Relaxed structures: Au(111) on S-ended Ti2SC(0001) (211 MAX structure)

The metal film is strained to fit the substrate, and the learned potential PET-MAD placed it. DFT then relaxed the substrate's upper half and the film's two nearest planes, with the rest of the film rigid.

The strained film alone (36 Au atoms), relaxed in r2SCAN+rVV10:
36
Lattice="-1.5977 8.302 0 -7.9886 2.7673 0 0 0 30.6051" pbc="T T F"
Au -1.49 1.491 17.448
Au -4.148 2.418 17.433
Au -6.807 3.334 17.445
Au -2.021 4.262 17.432
Au -4.682 5.183 17.426
Au -7.345 6.111 17.446
Au -2.552 7.026 17.425
Au -5.213 7.949 17.442
Au -7.881 8.874 17.437
Au -2.588 2.766 19.928
Au -5.25 3.69 19.929
Au -7.912 4.612 19.931
Au -3.12 5.534 19.929
Au -5.782 6.459 19.93
Au -8.446 7.379 19.93
Au -3.652 8.301 19.932
Au -6.316 9.225 19.93
Au -8.977 10.145 19.927
Au -0.509 0.371 22.372
Au -3.172 1.293 22.372
Au -5.835 2.216 22.372
Au -1.042 3.138 22.372
Au -3.705 4.061 22.372
Au -6.368 4.983 22.372
Au -1.575 5.906 22.372
Au -4.237 6.828 22.372
Au -6.9 7.751 22.372
Au -1.575 1.601 24.739
Au -4.237 2.523 24.739
Au -6.9 3.446 24.739
Au -2.107 4.368 24.739
Au -4.77 5.291 24.739
Au -7.433 6.213 24.739
Au -2.64 7.136 24.739
Au -5.303 8.058 24.739
Au -7.965 8.98 24.739

The substrate's slab alone (14 C, 14 S and 28 Ti atoms), relaxed in r2SCAN+rVV10:
56
Lattice="-1.5977 8.302 0 -7.9886 2.7673 0 0 0 30.6051" pbc="T T F"
Ti -1.598 0.923 5.5
Ti -6.391 3.69 5.5
Ti -3.196 3.69 5.5
Ti -7.989 6.457 5.5
Ti -4.794 6.457 5.5
Ti -1.598 6.458 5.5
Ti -6.391 9.225 5.5
C 0 0 6.503
C -4.793 2.768 6.503
C -1.598 2.768 6.503
C -6.391 5.535 6.503
C -3.195 5.535 6.503
C -7.989 8.302 6.503
C -4.793 8.302 6.503
Ti -3.195 1.845 7.686
Ti -7.988 4.612 7.686
Ti -4.793 4.612 7.686
Ti -1.598 4.612 7.686
Ti -6.391 7.38 7.686
Ti -3.195 7.38 7.686
Ti -7.988 10.147 7.686
S -1.598 0.922 9.363
S -6.391 3.69 9.363
S -3.195 3.69 9.363
S -7.989 6.457 9.363
S -4.793 6.457 9.363
S -1.598 6.457 9.363
S -6.391 9.224 9.363
Ti -3.195 1.845 11.053
Ti -7.989 4.612 11.053
Ti -4.793 4.612 11.053
Ti -1.598 4.612 11.053
Ti -6.391 7.38 11.053
Ti -3.195 7.38 11.053
Ti -7.989 10.147 11.053
C 0 0 12.146
C -4.793 2.767 12.146
C -1.598 2.767 12.146
C -6.391 5.535 12.146
C -3.196 5.535 12.146
C -7.989 8.302 12.146
C -4.793 8.302 12.146
Ti -1.599 0.922 13.4
Ti -6.392 3.69 13.4
Ti -3.196 3.69 13.4
Ti -7.99 6.457 13.4
Ti -4.794 6.457 13.4
Ti -1.599 6.457 13.4
Ti -6.392 9.224 13.4
S -3.196 1.845 14.904
S -7.989 4.612 14.904
S -4.793 4.612 14.904
S -1.598 4.612 14.904
S -6.391 7.38 14.904
S -3.196 7.38 14.904
S -7.989 10.147 14.904

The strained film alone (36 Au atoms), relaxed in r2SCAN+rVV10:
36
Lattice="-1.5977 8.302 0 -7.9886 2.7673 0 0 0 30.6051" pbc="T T F"
Au -1.523 1.539 16.917
Au -4.186 2.461 16.917
Au -6.849 3.384 16.917
Au -2.056 4.306 16.917
Au -4.719 5.229 16.917
Au -7.381 6.151 16.917
Au -2.588 7.073 16.917
Au -5.251 7.996 16.917
Au -7.914 8.918 16.917
Au -2.596 2.774 19.433
Au -5.259 3.697 19.433
Au -7.922 4.619 19.433
Au -3.129 5.542 19.433
Au -5.792 6.464 19.433
Au -8.455 7.387 19.433
Au -3.662 8.309 19.433
Au -6.324 9.232 19.433
Au -8.987 10.154 19.433
Au -0.479 0.335 21.871
Au -3.142 1.257 21.871
Au -5.805 2.18 21.871
Au -1.011 3.102 21.871
Au -3.674 4.024 21.871
Au -6.337 4.947 21.871
Au -1.544 5.869 21.871
Au -4.207 6.792 21.871
Au -6.87 7.714 21.871
Au -1.544 1.565 24.238
Au -4.207 2.487 24.238
Au -6.87 3.41 24.238
Au -2.077 4.332 24.238
Au -4.739 5.254 24.238
Au -7.402 6.177 24.238
Au -2.609 7.099 24.238
Au -5.272 8.022 24.238
Au -7.935 8.944 24.238
